Relaxed crystal structures

Nb2Be3Al (P63/mmc), relaxed in r2SCAN:
{"group": "P6_3/mmc", "cell": {"a": 4.781, "c": 7.671}, "sites": [["Nb", "4f", "1/3", "2/3", 0.0662], ["Be", "6h", 0.8198, 0.6396, 0.25], ["Al", "2a", 0, 0, 0]]}

Nb2AuAl3 (P63/mmc), relaxed in r2SCAN:
{"group": "P6_3/mmc", "cell": {"a": 5.213, "c": 8.15}, "sites": [["Nb", "4f", "1/3", "2/3", 0.0732], ["Au", "2a", 0, 0, 0], ["Al", "6h", 0.8276, 0.6552, 0.25]]}

Ta2Be3Al (P63/mmc), relaxed in r2SCAN:
{"group": "P6_3/mmc", "cell": {"a": 4.752, "c": 7.665}, "sites": [["Ta", "4f", "1/3", "2/3", 0.066], ["Be", "6h", 0.8202, 0.6404, 0.25], ["Al", "2a", 0, 0, 0]]}

Nb2PdBe3 (P63/mmc), relaxed in r2SCAN:
{"group": "P6_3/mmc", "cell": {"a": 4.828, "c": 7.472}, "sites": [["Nb", "4f", "1/3", "2/3", 0.0692], ["Be", "6h", 0.8252, 0.6504, 0.25], ["Pd", "2a", 0, 0, 0]]}
